Relaxed structures: Al0.1875Ga0.8125As/In0.4375Al0.1875Ga0.375As on GaAs(001)

Each layer is strained to the substrate's lattice, and an alloy is one quasirandom cell.

A superlattice of the two layers (Al9As48Ga27In12), relaxed in r2SCAN:
96
Lattice="7.9917 0 0 0 7.9917 0 0 0 35.0521" pbc="T T T"
Al 0.003 0.043 0.717
Ga 3.991 0.044 0.687
Ga 0.003 3.955 0.732
Ga 3.991 3.959 0.72
As 2.003 0.027 2.117
As 5.986 0.03 2.108
As 2.001 3.974 2.135
As 5.988 3.972 2.126
Ga 5.987 1.997 3.549
Ga 2.002 6 3.509
Ga 5.987 6 3.501
Ga 2.002 1.996 3.554
As 3.996 5.996 4.926
As 7.988 5.998 4.919
As 3.996 1.999 4.957
As 7.989 1.997 4.952
Ga 3.995 4.003 6.347
Al 7.989 4.004 6.336
Ga 3.995 7.987 6.349
Al 7.989 7.986 6.337
As 1.996 4 7.748
As 5.993 4 7.749
As 1.994 7.989 7.747
As 5.995 7.99 7.748
Ga 2.002 1.998 9.157
Ga 5.987 1.998 9.157
Ga 2.002 5.995 9.157
Ga 5.987 5.995 9.157
As 3.995 1.991 10.578
As 7.99 1.994 10.561
As 3.994 6.001 10.57
As 7.99 5.998 10.553
Ga 3.995 4.001 11.968
Ga 7.989 4.002 11.952
Ga 3.995 7.986 12.002
Al 7.989 7.986 11.963
As 1.991 4.005 13.362
As 5.997 4.005 13.365
As 1.974 7.978 13.391
As 6.014 7.978 13.395
Ga 1.981 2.009 14.764
Ga 6.006 2.009 14.768
Ga 1.978 5.977 14.809
Ga 6.008 5.977 14.815
As 3.991 2.001 16.114
As 0 2.066 16.188
As 3.99 5.994 16.179
As 0.001 5.91 16.259
Ga 0.002 3.953 17.72
In 0.003 0.023 17.78
In 3.989 0.032 17.776
In 3.988 3.967 17.778
As 1.875 3.893 19.273
As 6.111 3.899 19.255
As 1.997 0.095 19.416
As 5.991 0.086 19.398
Al 6.028 2.037 20.815
In 6.036 5.945 20.843
Al 1.957 2.038 20.851
In 1.954 5.948 20.853
As 4.012 2.118 22.192
As 7.967 2.005 22.316
As 4 5.892 22.41
As 7.986 5.999 22.528
In 4.022 0.066 23.81
Ga 7.97 0.058 23.829
Ga 4.021 3.943 23.812
Ga 7.977 3.948 23.82
As 2.003 3.885 25.178
As 1.897 0.11 25.287
As 6.002 3.973 25.268
As 6.099 0.007 25.379
Al 1.965 2.035 26.73
Ga 6.035 2.027 26.74
Ga 6.042 5.95 26.742
In 1.968 5.957 26.732
As 3.994 2.004 28.053
As 0.007 2.109 28.186
As 4.1 5.998 28.189
As 7.906 5.884 28.319
In 7.974 0.047 29.758
In 4.02 0.058 29.751
In 4.014 3.95 29.752
Ga 7.969 3.944 29.784
As 1.91 3.896 31.266
As 6.078 3.874 31.308
As 2.003 0.099 31.36
As 5.994 0.113 31.404
Al 1.981 2.022 32.826
In 1.979 5.968 32.823
In 6.01 5.964 32.833
Al 6.009 2.02 32.872
As 0.011 2.003 34.294
As 3.984 2.025 34.261
As 3.991 5.979 34.434
As 0.002 5.992 34.474
